Relaxed structures from a DFT study of interstitial C near the interface of SiO2 on 4H-SiC(1-100)

They can include metastable forms and reference structures, such as a clean host or a free molecule. Learned potentials proposed many of the starting structures, and made any amorphous part.

A periodic cell (C161H8O138Si224, charge +1, net moment 1 μB), relaxed in HSE06:
531
Lattice="12.3112 10.0772 0 -12.3112 10.0772 0 -0.1149 0.7693 25.09" pbc="T T T"
Si -4.683 5.164 0.226
Si 4.532 5.277 0.187
C -4.547 7.069 0.22
C 7.763 7.061 0.2
C -7.706 7.187 0.178
C 1.495 7.181 0.25
C 4.613 7.191 0.159
H -9.271 10.026 0.187
H 3.04 10.029 0.186
Si -4.682 15.231 0.187
Si 4.527 15.352 0.191
C 1.491 17.26 0.248
Si 1.484 5.29 0.326
Si 1.48 15.371 0.331
Si -1.562 5.143 0.374
C -1.568 7.033 0.383
Si -1.56 15.22 0.364
C -1.569 17.113 0.367
Si 3.032 2.783 1.137
Si -9.255 7.76 1.145
Si -6.145 7.766 1.073
Si 3.061 7.761 1.139
Si 6.17 7.767 1.063
Si -6.213 12.76 1.148
Si 3.027 12.86 1.135
C -6.231 14.647 1.054
C -3.157 14.614 1.136
C 6.073 14.652 1.074
Si -0.012 2.647 1.173
Si -3.122 2.695 1.246
C -3.155 4.539 1.156
C -0.006 4.534 1.186
C 3.04 4.676 1.195
Si -3.095 7.754 1.217
Si -0.028 7.757 1.195
Si 9.215 7.753 1.204
C -9.264 9.628 1.21
C -6.14 9.649 1.176
C -3.115 9.65 1.198
C -0.072 9.635 1.209
C 3.048 9.629 1.208
C 9.195 9.649 1.194
C 6.173 9.651 1.173
Si -0.014 12.724 1.172
Si -3.122 12.769 1.24
Si 6.099 12.767 1.155
C -0.011 14.611 1.186
C 3.034 14.752 1.198
Si -0.031 17.837 1.189
C -0.073 19.715 1.208
C 1.533 2.086 2.041
Si -7.715 10.277 2.034
Si 4.596 10.278 2.032
C -7.756 12.176 2.015
C 1.531 12.162 2.041
C 4.552 12.177 2.013
C -1.564 2.078 2.085
Si -10.808 10.271 2.053
Si -4.643 10.264 2.103
Si -1.584 10.261 2.11
Si 1.503 10.269 2.053
Si 7.668 10.265 2.102
Si 10.727 10.262 2.109
C -4.675 12.16 2.076
C -1.565 12.155 2.083
C 7.636 12.161 2.08
Si -6.201 5.216 2.89
Si -3.127 5.211 2.934
Si 6.115 5.214 2.878
C -6.161 7.115 2.868
C 3.058 7.138 2.925
C 6.152 7.114 2.858
Si -3.13 15.287 2.922
C -0.025 17.178 2.947
C 3.054 17.214 2.93
Si -0.024 5.2 2.958
Si 3.049 5.251 2.957
C -3.101 7.107 2.964
C -0.022 7.1 2.952
Si -0.028 15.277 2.957
Si 3.046 15.327 2.959
C -3.102 17.183 2.953
Si -1.566 2.703 3.843
Si 1.517 2.707 3.823
C -4.666 4.594 3.813
C -1.579 4.59 3.827
C 1.516 4.596 3.849
C 4.59 4.6 3.809
Si -4.646 7.735 3.822
Si -1.56 7.731 3.846
Si 1.516 7.747 3.83
Si 7.666 7.734 3.815
Si -7.706 7.752 3.792
Si 4.607 7.752 3.787
C -10.809 9.635 3.829
C -7.713 9.64 3.813
C 1.503 9.634 3.829
C 4.598 9.64 3.81
Si -7.737 12.786 3.804
Si -4.658 12.782 3.835
Si -1.568 12.78 3.841
Si 1.514 12.784 3.822
Si 4.572 12.786 3.804
Si 7.654 12.783 3.838
C -4.665 14.67 3.805
C -1.583 14.668 3.821
C 1.511 14.673 3.848
C 4.585 14.677 3.815
Si -1.562 17.808 3.841
Si 1.513 17.824 3.83
C -4.641 9.623 3.856
C -1.572 9.62 3.863
C 7.671 9.622 3.854
C 10.739 9.62 3.862
Si -0.028 0.185 4.726
C -0.026 2.082 4.715
Si -9.261 10.262 4.704
Si -6.185 10.264 4.714
Si -3.106 10.259 4.74
Si -0.029 10.262 4.727
Si 3.05 10.262 4.702
Si 6.126 10.265 4.711
Si 9.206 10.259 4.738
C -9.264 12.158 4.704
C -6.197 12.158 4.695
C -3.11 12.156 4.721
C -0.028 12.159 4.714
C 3.045 12.157 4.702
C 6.113 12.158 4.694
C 9.203 12.156 4.722
Si -4.652 5.227 5.592
Si -1.572 5.226 5.602
Si 1.508 5.227 5.621
Si 4.591 5.228 5.585
C -7.714 7.125 5.578
C -4.643 7.119 5.597
C -1.563 7.116 5.616
C 1.513 7.121 5.611
C 4.6 7.124 5.574
C 7.669 7.118 5.591
Si -4.652 15.304 5.587
Si -1.575 15.303 5.598
Si 1.505 15.305 5.62
Si 4.588 15.306 5.588
C -1.565 17.193 5.612
C 1.511 17.199 5.612
Si -0.033 2.709 6.485
C -3.105 4.596 6.485
C -0.041 4.598 6.502
C 3.055 4.597 6.497
Si -6.178 7.747 6.476
Si -3.103 7.745 6.493
Si -0.03 7.744 6.504
Si 3.059 7.743 6.481
Si 6.134 7.747 6.471
C -9.264 9.632 6.482
C -6.179 9.634 6.484
C -3.098 9.633 6.507
C -0.03 9.631 6.5
C 3.046 9.632 6.479
C 6.132 9.634 6.481
C 9.214 9.633 6.505
Si -9.267 12.784 6.473
Si -6.186 12.783 6.461
Si -3.103 12.784 6.492
Si -0.036 12.785 6.484
Si 3.041 12.784 6.47
Si 6.123 12.783 6.458
Si 9.21 12.785 6.493
C -6.19 14.67 6.466
C -3.108 14.673 6.483
C -0.044 14.675 6.498
C 3.051 14.675 6.497
C 6.119 14.671 6.467
Si -3.103 17.822 6.489
Si -0.031 17.821 6.503
Si 3.058 17.821 6.484
C -0.029 19.709 6.499
Si 4.588 10.263 7.349
C -7.722 12.157 7.329
C 4.587 12.157 7.323
C 7.663 12.159 7.35
C -1.559 2.09 7.396
C 1.498 2.082 7.358
Si -10.803 10.264 7.374
Si -7.722 10.262 7.355
Si -4.639 10.266 7.372
Si -1.56 10.268 7.396
Si 1.506 10.264 7.373
Si 7.672 10.267 7.366
Si 10.753 10.269 7.393
C -4.648 12.16 7.354
C -1.562 12.167 7.396
C 1.496 12.158 7.355
C -6.168 7.12 8.244
C 6.145 7.119 8.241
Si -6.188 15.305 8.231
Si 6.121 15.305 8.232
Si -3.101 5.232 8.262
Si -0.049 5.229 8.282
Si 3.055 5.226 8.281
C -3.1 7.124 8.269
C -0.038 7.121 8.289
C 3.061 7.12 8.267
Si -3.103 15.308 8.26
Si -0.051 15.306 8.278
Si 3.052 15.303 8.28
C -3.101 17.201 8.266
C -0.039 17.198 8.288
C 3.06 17.198 8.271
Si 1.488 2.701 9.125
C -4.655 4.599 9.092
C 1.49 4.591 9.149
Si -7.691 7.736 9.139
Si 1.513 7.746 9.149
Si 4.62 7.736 9.133
Si -4.637 7.753 9.147
Si 7.675 7.753 9.143
C -7.714 9.62 9.121
C -4.63 9.638 9.144
C 4.595 9.619 9.114
C 7.681 9.638 9.138
Si -7.717 12.785 9.079
Si -4.647 12.788 9.118
Si 1.486 12.777 9.121
Si 4.591 12.786 9.072
Si 7.663 12.79 9.113
C -4.656 14.676 9.096
C 1.487 14.668 9.146
Si -1.557 2.718 9.182
C -1.583 4.609 9.212
C 4.611 4.597 9.167
Si -1.581 7.752 9.182
C -10.808 9.632 9.154
C -1.555 9.641 9.175
C 1.5 9.632 9.153
C 10.76 9.641 9.172
Si -1.56 12.793 9.181
C -1.585 14.685 9.207
C 4.606 14.675 9.164
Si -1.581 17.829 9.179
Si 1.512 17.823 9.151
C -9.258 12.127 9.91
C 3.052 12.127 9.904
C 6.108 12.152 9.946
Si -9.25 10.231 10.004
Si 3.059 10.231 10
Si -6.181 10.27 9.989
Si -3.094 10.278 10.044
Si 6.127 10.271 9.977
Si 9.219 10.281 10.032
C -6.199 12.154 9.958
C -3.116 12.161 10.017
C 9.196 12.162 10.011
C -0.011 2.102 10.108
Si -0.024 10.273 10.081
C -0.015 12.177 10.102
Si -0.019 20.352 10.079
Si -4.664 5.241 10.835
Si -4.662 15.316 10.84
Si 1.483 5.24 10.913
C -7.648 7.118 10.924
C -4.632 7.14 10.93
C 1.519 7.13 10.927
C 4.664 7.118 10.918
C 7.679 7.14 10.931
Si 1.481 15.315 10.909
C 1.514 17.206 10.931
Si 4.65 5.225 10.974
Si -1.594 5.264 11.016
C -1.601 7.156 10.99
Si -1.596 15.337 11.008
Si 4.646 15.303 10.972
C -1.604 17.232 10.989
Si -9.273 12.781 11.605
Si 3.034 12.78 11.599
C 3.037 4.592 11.736
C 6.137 9.686 11.743
Si -6.239 12.761 11.708
Si 6.064 12.763 11.694
C 3.03 14.668 11.734
C -3.193 4.575 11.776
Si 3.109 7.703 11.762
Si -6.138 7.81 11.82
Si -0.03 7.766 11.801
Si 6.168 7.814 11.807
C -9.235 9.573 11.789
C 3.076 9.574 11.784
C -6.172 9.685 11.756
C -3.089 9.702 11.836
C 9.224 9.703 11.824
Si -3.101 12.766 11.786
Si 9.21 12.776 11.776
C -3.189 14.646 11.777
C 6.205 14.633 11.841
Si -0.034 17.841 11.805
Si 3.109 17.777 11.766
Si -0.007 2.761 11.921
C -0.044 4.656 11.928
Si -3.139 7.825 11.866
C -0.019 9.63 11.881
Si -0.013 12.829 11.913
C -6.1 14.638 11.864
C -0.049 14.726 11.917
Si -3.14 17.905 11.86
C -0.014 19.707 11.879
Si -7.717 10.286 12.642
Si 4.591 10.289 12.635
Si 7.648 10.356 12.63
C 1.614 12.132 12.643
C -7.791 12.177 12.583
C -4.706 12.206 12.636
C 4.514 12.178 12.58
C 7.604 12.214 12.611
C -1.576 2.098 12.7
C 1.622 2.059 12.658
Si -10.735 10.23 12.684
Si 1.57 10.227 12.679
Si -4.662 10.337 12.667
C -1.575 12.168 12.706
Si -1.548 10.296 12.791
Si 10.767 10.308 12.763
O -3.62 4.944 13.131
O -3.602 15.031 13.133
O 3.287 6.932 13.215
O 3.272 17.003 13.218
O -0.068 7.109 13.303
O -0.098 17.174 13.307
Si 2.995 5.344 13.433
O -5.932 7.505 13.447
O 6.364 7.517 13.447
Si 2.979 15.415 13.436
O -3.344 7.569 13.496
Si -5.138 14.534 13.518
Si 7.149 14.524 13.5
O -3.358 17.665 13.502
Si 0.09 5.517 13.612
Si 0.076 15.58 13.596
H -1.648 2.482 13.726
H -1.64 12.557 13.73
O 2.14 2.532 13.939
O 2.116 12.608 13.924
O -4.984 12.924 13.876
O 7.314 12.912 13.856
H -7.68 9.839 14.049
H 4.636 9.836 14.04
Si -8.532 12.873 14.113
Si 3.755 12.863 14.111
O 1.574 5.253 14.181
O -10.578 9.722 14.219
O -4.705 9.725 14.18
O 1.731 9.723 14.212
O 7.602 9.765 14.155
O 1.553 15.331 14.182
O 4.021 4.424 14.31
Si -4.662 8.097 14.317
Si 7.63 8.142 14.281
O 10.841 9.855 14.346
O 3.984 14.486 14.318
O -1.484 9.852 14.375
O -5.704 5.111 14.832
O -0.899 5.119 14.826
O -0.925 15.143 14.8
O -5.57 15.205 14.906
O -8.067 12.204 15.483
O 4.18 12.172 15.483
Si 1.756 8.991 15.645
O 2.795 7.738 15.725
O 2.827 17.821 15.73
Si 1.799 19.08 15.658
O -4.673 7.806 15.907
O 7.616 7.954 15.908
O 0.236 8.495 15.929
Si -1.128 9.381 15.887
Si -1.06 19.548 15.856
O 0.261 18.612 15.958
Si -0.946 14.647 16.326
Si -0.915 4.703 16.386
O 5.08 6.425 16.438
O -1.229 13.063 16.4
Si 6.129 15.221 16.369
Si -6.191 15.275 16.386
O -1.219 3.115 16.458
O -7.203 6.399 16.492
O -2.372 8.651 16.582
O 9.96 8.797 16.586
O -9.981 10.094 16.745
O 2.278 10.075 16.745
Si -8.298 7.521 16.829
Si 3.977 7.534 16.817
O 11.599 10.728 16.774
O -0.777 10.611 16.863
Si -8.044 12.927 16.926
Si 4.199 12.918 16.917
O -6.737 13.877 16.981
O 5.491 13.857 16.961
O 3.043 3.881 17.141
O 0.522 4.944 17.138
Si 8.451 8.672 17.094
O -7.648 9.012 17.088
O 4.627 9.024 17.083
O 2.958 13.934 17.132
O -2.252 15.306 17.068
O -4.822 5.203 17.189
O -2.12 5.437 17.151
Si -3.819 8.318 17.22
O 0.422 14.948 17.154
O -4.905 15.561 17.35
Si -0.535 2.06 17.468
Si -0.573 12.042 17.482
O 1.01 2.447 17.717
Si -8.67 10.144 17.712
Si 3.585 10.145 17.709
O 0.968 12.455 17.722
Si 1.601 3.95 17.852
O 7.748 9.886 17.908
O -8.063 11.639 17.913
O 4.178 11.639 17.918
Si 1.533 13.968 17.863
Si -3.492 5.507 18.004
O -4.559 9.574 17.983
Si -3.533 15.105 17.985
O 3.257 7.102 18.204
O 3.242 17.194 18.199
O -3.654 7.109 18.317
C -3.504 17.623 18.619
O -1.213 2.13 18.922
O -1.249 12.226 18.931
O -3.606 13.869 18.955
O -3.298 16.515 19.049
O -3.445 4.377 19.179
O -9.07 9.599 19.186
O 3.196 9.588 19.181
O 1.851 4.348 19.393
O 1.762 14.386 19.399
Si -9.009 8.013 19.547
Si 3.327 8.01 19.547
Si -4.336 10.041 19.55
Si 7.986 10.293 19.518
O -2.743 9.713 19.637
O 9.557 9.863 19.643
O 7.849 11.911 19.84
O -4.55 11.651 19.966
O 4.809 7.754 20.135
O -7.578 7.687 20.204
O -0.624 8.118 20.365
O 6.998 9.288 20.389
Si -3.846 13.091 20.388
Si 8.567 13.353 20.352
O 2 17.732 20.401
O -0.69 18.242 20.364
Si -0.998 2.17 20.526
O 2.079 7.608 20.457
O -5.327 9.133 20.48
Si -1.035 12.201 20.538
Si -1.641 9.334 20.754
Si -1.673 19.487 20.773
Si 1.239 4.336 20.887
Si 1.167 14.419 20.901
O 0.236 3.076 21.012
O -0.761 10.679 21.01
O -2.376 2.801 21.073
O 0.416 5.725 21.08
Si 0.62 7.332 21.085
Si -6.272 7.95 21.106
Si 6.087 8.064 21.063
O 11.529 10.729 21.06
O -2.449 12.748 21.11
O 0.138 13.176 21.051
O 0.363 15.829 21.059
Si 0.568 17.44 21.068
O 6.922 6.672 21.235
O -5.466 6.558 21.281
O -4.501 14.261 21.355
O 7.807 14.227 21.501
O 9.628 8.987 21.95
O 2.46 4.139 21.962
O -2.626 8.976 21.974
O 2.4 14.227 21.962
Si -4.528 5.618 22.212
Si -4.51 15.71 22.151
O -3.082 16.51 22.326
O -3.111 6.44 22.352
O 5.482 8.373 22.512
O 0.637 7.9 22.581
O -6.848 8.289 22.564
O 0.615 17.996 22.568
Si -2.951 7.89 23.091
O -9.38 8.968 23.136
O 2.938 8.979 23.133
Si -2.955 17.966 23.075
Si 2.752 4.506 23.512
Si 2.731 14.589 23.509
Si -7.845 8.916 23.641
Si 4.475 8.939 23.626
Si 1.409 8.795 23.661
O -11.55 10.304 23.702
O 0.762 10.301 23.7
O -7.328 10.472 23.746
O -4.979 15.52 23.701
Si 1.402 18.872 23.658
O -4.988 5.446 23.761
O 4.1 5.418 23.767
O 4.976 10.497 23.753
O 4.084 15.495 23.77
O 1.467 5.418 23.919
O -4.321 8.232 23.934
O 7.983 8.22 23.911
O -1.816 10.944 23.913
O 10.493 10.947 23.912
O -4.659 10.976 23.879
O 7.652 10.977 23.88
O 1.451 15.506 23.921
H -1.627 15.577 24.041
O -1.681 18.188 24.048
H -1.636 5.497 24.052
O -1.674 8.104 24.067
Si -0.329 1.038 24.585
O 2.866 3.261 24.582
Si -0.329 11.112 24.586
Si -6.136 11.183 24.572
Si 6.178 11.197 24.575
Si -3.238 11.28 24.625
Si 9.072 11.287 24.625
O 2.849 13.343 24.578
O -0.092 2.654 24.784
O -0.094 12.729 24.784
O -6.353 12.79 24.76
O 5.963 12.802 24.766
O -3.229 12.901 24.829
O 9.084 12.905 24.835
